Relaxed structures: P63/mmc PtSn(10-10) on P63mc AlN(11-20)

5 cells of PtSn(10-10) on 4 of AlN(11-20), with [0001] along [1-100]; the film is strained by −1.7% and −3.6% in the plane and +3.4% along its normal. The learned potential PET-MAD placed the film on the substrate, for up to three pairs of terminations. DFT then relaxed up to 6 Å on each side of the interface, with the rest of the substrate held and the rest of the film rigid, and the same atoms of each slab alone.

The interface (96 Al, 96 N, 40 Pt and 40 Sn atoms), relaxed in r2SCAN+rVV10:
272
Lattice="0 5.3721 0 -19.8872 0 0 0 0 46.08" pbc="T T F"
N -16.78 0.896 7.108
N -11.808 0.896 7.108
N -6.837 0.896 7.108
N -1.865 0.896 7.108
N -19.265 4.478 7.109
N -14.293 4.478 7.109
N -9.321 4.478 7.109
N -4.349 4.478 7.109
Al -15.018 0.734 7.279
Al -10.046 0.734 7.279
Al -5.074 0.734 7.279
Al -0.103 0.734 7.279
Al -17.502 4.64 7.276
Al -12.53 4.64 7.276
Al -7.559 4.64 7.276
Al -2.587 4.64 7.276
N -19.296 1.79 8.628
Al -17.4 1.804 8.591
N -14.324 1.79 8.628
Al -12.428 1.804 8.591
N -9.352 1.79 8.628
Al -7.456 1.804 8.591
N -4.381 1.79 8.628
Al -2.484 1.804 8.591
N -16.81 3.582 8.627
Al -14.915 3.568 8.59
N -11.838 3.582 8.627
Al -9.943 3.568 8.59
N -6.867 3.582 8.627
Al -4.971 3.568 8.59
N -1.895 3.582 8.627
Al 0.001 3.568 8.59
N -16.824 0.905 10.184
Al -14.924 0.891 10.203
N -11.853 0.905 10.184
Al -9.953 0.891 10.203
N -6.881 0.905 10.184
Al -4.981 0.891 10.203
N -1.909 0.905 10.184
Al -0.009 0.891 10.203
N -19.31 4.468 10.183
Al -17.409 4.482 10.202
N -14.338 4.468 10.183
Al -12.438 4.482 10.202
N -9.366 4.468 10.183
Al -7.466 4.482 10.202
N -4.394 4.468 10.183
Al -2.494 4.482 10.202
N -19.305 1.79 11.736
Al -17.41 1.794 11.738
N -14.333 1.79 11.736
Al -12.438 1.794 11.738
N -9.361 1.79 11.736
Al -7.466 1.794 11.738
N -4.389 1.79 11.736
Al -2.494 1.794 11.738
N -16.82 3.582 11.736
Al -14.924 3.579 11.738
N -11.848 3.582 11.736
Al -9.952 3.579 11.738
N -6.876 3.582 11.736
Al -4.98 3.579 11.738
N -1.904 3.582 11.736
Al -0.009 3.579 11.738
N -16.821 0.895 13.285
Al -14.924 0.895 13.285
N -11.849 0.895 13.285
Al -9.952 0.895 13.285
N -6.878 0.895 13.285
Al -4.98 0.895 13.285
N -1.906 0.895 13.285
Al -0.008 0.895 13.285
N -19.307 4.477 13.285
Al -17.41 4.477 13.285
N -14.335 4.477 13.285
Al -12.438 4.477 13.285
N -9.364 4.477 13.285
Al -7.466 4.477 13.285
N -4.392 4.477 13.285
Al -2.494 4.477 13.285
N -19.307 1.791 14.835
Al -17.41 1.791 14.835
N -14.335 1.791 14.835
Al -12.438 1.791 14.835
N -9.364 1.791 14.835
Al -7.466 1.791 14.835
N -4.392 1.791 14.835
Al -2.494 1.791 14.835
N -16.821 3.581 14.835
Al -14.924 3.581 14.835
N -11.849 3.581 14.835
Al -9.952 3.581 14.835
N -6.878 3.581 14.835
Al -4.98 3.581 14.835
N -1.906 3.581 14.835
Al -0.008 3.581 14.835
N -16.821 0.895 16.386
Al -14.924 0.895 16.386
N -11.849 0.895 16.386
Al -9.952 0.895 16.386
N -6.878 0.895 16.386
Al -4.98 0.895 16.386
N -1.906 0.895 16.386
Al -0.008 0.895 16.386
N -19.307 4.477 16.386
Al -17.41 4.477 16.386
N -14.335 4.477 16.386
Al -12.438 4.477 16.386
N -9.364 4.477 16.386
Al -7.466 4.477 16.386
N -4.392 4.477 16.386
Al -2.494 4.477 16.386
N -19.307 1.791 17.937
Al -17.41 1.791 17.937
N -14.335 1.791 17.937
Al -12.438 1.791 17.937
N -9.364 1.791 17.937
Al -7.466 1.791 17.937
N -4.392 1.791 17.937
Al -2.494 1.791 17.937
N -16.821 3.581 17.937
Al -14.924 3.581 17.937
N -11.849 3.581 17.937
Al -9.952 3.581 17.937
N -6.878 3.581 17.937
Al -4.98 3.581 17.937
N -1.906 3.581 17.937
Al -0.008 3.581 17.937
N -16.816 0.904 19.48
Al -14.918 0.9 19.5
N -11.849 0.902 19.496
Al -9.951 0.892 19.502
N -6.884 0.894 19.496
Al -4.986 0.883 19.472
N -1.91 0.888 19.484
Al -0.015 0.891 19.475
N -19.305 4.48 19.478
Al -17.408 4.489 19.481
N -14.334 4.476 19.497
Al -12.435 4.481 19.481
N -9.365 4.466 19.514
Al -7.47 4.47 19.503
N -4.401 4.466 19.486
Al -2.501 4.472 19.484
N -19.312 1.791 21.009
Al -17.414 1.816 21.016
N -4.392 1.767 21.009
Al -2.496 1.785 21.039
Al -4.99 3.55 21.031
N -16.827 3.605 21.03
N -11.835 3.592 21.02
N -1.906 3.571 21.016
Al -0.014 3.576 21.021
N -14.332 1.793 21.054
Al -12.433 1.805 21.057
N -9.363 1.766 21.068
Al -7.469 1.784 21.06
Al -14.931 3.585 21.061
Al -9.936 3.569 21.091
N -6.888 3.579 21.063
Al -4.978 0.825 22.521
Al -0.023 0.888 22.546
Al -12.458 4.51 22.525
N -16.842 0.942 22.568
Al -14.944 0.908 22.635
N -11.821 0.91 22.621
Al -9.925 0.86 22.639
N -6.855 0.887 22.614
N -1.91 0.875 22.595
N -4.374 4.431 22.564
N -19.32 4.473 22.572
Al -17.427 4.521 22.578
N -14.348 4.489 22.629
Al -2.497 4.466 22.574
N -9.34 4.432 22.703
Al -7.441 4.477 22.658
N -4.387 1.686 24.031
N -11.838 3.583 23.998
N -19.344 1.807 24.072
N -14.315 1.812 24.117
N -9.213 1.77 24.125
Al -2.524 1.797 24.145
Al -17.481 1.905 24.083
Al -7.344 1.888 24.137
Al -4.858 3.487 24.129
N -1.941 3.526 24.055
Al -0.089 3.548 24.104
N -16.832 3.646 24.106
N -6.709 3.588 24.116
Al -12.481 1.845 24.158
Al -14.984 3.502 24.16
Al -9.983 3.478 24.265
Sn -0.354 0.417 25.63
Sn -12.622 4.747 25.612
Sn -4.737 0.548 25.822
Sn -16.794 5.364 25.785
Sn -9.039 0.521 25.947
Pt -3.092 3.954 26.016
Pt -6.861 4.247 26.27
Pt -11.392 1.393 26.586
Pt -14.537 1.412 26.689
Pt -2.471 1.38 26.787
Pt -6.824 1.598 26.838
Pt -14.76 4.072 26.782
Pt -10.538 4.003 26.964
Pt -18.721 4.196 27.111
Pt -18.669 1.57 27.341
Sn -4.677 2.934 27.935
Sn -16.563 2.837 28.171
Sn -12.748 2.911 28.221
Sn -8.577 2.913 28.212
Sn -0.943 2.981 28.152
Sn -6.716 0.061 29.093
Sn -14.665 0.245 29.122
Sn -10.714 0.228 29.188
Sn -2.763 0.218 29.178
Sn -18.649 0.073 29.454
Pt -4.704 4.162 30.417
Pt -16.643 1.518 30.529
Pt -8.695 1.499 30.515
Pt -4.776 1.492 30.5
Pt -12.704 4.23 30.54
Pt -0.847 4.205 30.54
Pt -12.689 1.532 30.551
Pt -0.764 1.526 30.561
Pt -16.586 4.203 30.567
Pt -8.698 4.204 30.554
Sn -18.655 2.849 31.822
Sn -14.678 2.849 31.822
Sn -10.7 2.849 31.822
Sn -6.723 2.849 31.822
Sn -2.745 2.849 31.822
Sn -16.667 0.163 32.92
Sn -12.689 0.163 32.92
Sn -8.712 0.163 32.92
Sn -4.734 0.163 32.92
Sn -0.757 0.163 32.92
Pt -18.657 1.506 34.208
Pt -14.68 1.506 34.208
Pt -10.703 1.506 34.208
Pt -6.725 1.506 34.208
Pt -2.748 1.506 34.208
Pt -18.657 4.192 34.205
Pt -14.68 4.192 34.205
Pt -10.702 4.192 34.205
Pt -6.725 4.192 34.205
Pt -2.747 4.192 34.205
Sn -16.666 2.852 35.497
Sn -12.688 2.852 35.497
Sn -8.711 2.852 35.497
Sn -4.734 2.852 35.497
Sn -0.756 2.852 35.497
Sn -18.656 0.163 36.585
Sn -14.678 0.163 36.585
Sn -10.701 0.163 36.585
Sn -6.723 0.163 36.585
Sn -2.746 0.163 36.585
Pt -16.669 1.491 37.837
Pt -12.691 1.491 37.837
Pt -8.714 1.491 37.837
Pt -4.737 1.491 37.837
Pt -0.759 1.491 37.837
Pt -16.668 4.218 37.843
Pt -12.691 4.218 37.843
Pt -8.713 4.218 37.843
Pt -4.736 4.218 37.843
Pt -0.759 4.218 37.843
Sn -18.654 2.851 39.068
Sn -14.677 2.851 39.068
Sn -10.7 2.851 39.068
Sn -6.722 2.851 39.068
Sn -2.745 2.851 39.068

The strained slab of P63/mmc PtSn(10-10) alone (40 Pt and 40 Sn atoms), relaxed in r2SCAN+rVV10:
80
Lattice="0 5.3721 0 -19.8872 0 0 0 0 26.88" pbc="T T F"
Sn -16.68 0.144 6.693
Sn -12.703 0.143 6.694
Sn -8.725 0.144 6.694
Sn -4.748 0.143 6.693
Sn -0.77 0.143 6.694
Pt -18.669 1.501 7.956
Pt -14.691 1.501 7.956
Pt -10.714 1.501 7.955
Pt -6.736 1.501 7.956
Pt -2.759 1.501 7.956
Pt -18.669 4.159 7.956
Pt -14.692 4.159 7.956
Pt -10.714 4.159 7.956
Pt -6.736 4.159 7.956
Pt -2.759 4.159 7.956
Sn -16.68 2.83 9.194
Sn -12.703 2.83 9.194
Sn -8.725 2.83 9.194
Sn -4.748 2.83 9.194
Sn -0.77 2.83 9.194
Sn -18.669 0.144 10.281
Sn -14.691 0.144 10.281
Sn -10.714 0.144 10.281
Sn -6.737 0.144 10.281
Sn -2.759 0.144 10.281
Pt -16.68 1.487 11.578
Pt -12.703 1.488 11.578
Pt -8.725 1.487 11.578
Pt -4.748 1.487 11.578
Pt -0.77 1.488 11.578
Pt -16.68 4.172 11.577
Pt -12.703 4.172 11.577
Pt -8.725 4.172 11.577
Pt -4.748 4.172 11.577
Pt -0.77 4.172 11.577
Sn -18.669 2.83 12.888
Sn -14.691 2.83 12.888
Sn -10.714 2.83 12.888
Sn -6.737 2.83 12.888
Sn -2.759 2.83 12.888
Sn -16.68 0.143 13.986
Sn -12.703 0.143 13.986
Sn -8.726 0.143 13.986
Sn -4.748 0.143 13.986
Sn -0.771 0.143 13.986
Pt -18.671 1.486 15.274
Pt -14.694 1.486 15.274
Pt -10.716 1.486 15.274
Pt -6.739 1.486 15.274
Pt -2.761 1.486 15.274
Pt -18.671 4.173 15.271
Pt -14.693 4.173 15.271
Pt -10.716 4.173 15.271
Pt -6.738 4.173 15.271
Pt -2.761 4.173 15.271
Sn -16.68 2.833 16.563
Sn -12.702 2.833 16.563
Sn -8.725 2.833 16.563
Sn -4.747 2.833 16.563
Sn -0.77 2.833 16.563
Sn -18.669 0.144 17.651
Sn -14.692 0.144 17.651
Sn -10.714 0.144 17.651
Sn -6.737 0.144 17.651
Sn -2.759 0.144 17.651
Pt -16.682 1.472 18.903
Pt -12.705 1.472 18.903
Pt -8.727 1.472 18.903
Pt -4.75 1.472 18.903
Pt -0.773 1.472 18.903
Pt -16.682 4.198 18.909
Pt -12.704 4.198 18.909
Pt -8.727 4.198 18.909
Pt -4.75 4.198 18.909
Pt -0.772 4.198 18.909
Sn -18.668 2.832 20.134
Sn -14.691 2.832 20.134
Sn -10.713 2.832 20.134
Sn -6.736 2.832 20.134
Sn -2.758 2.832 20.134
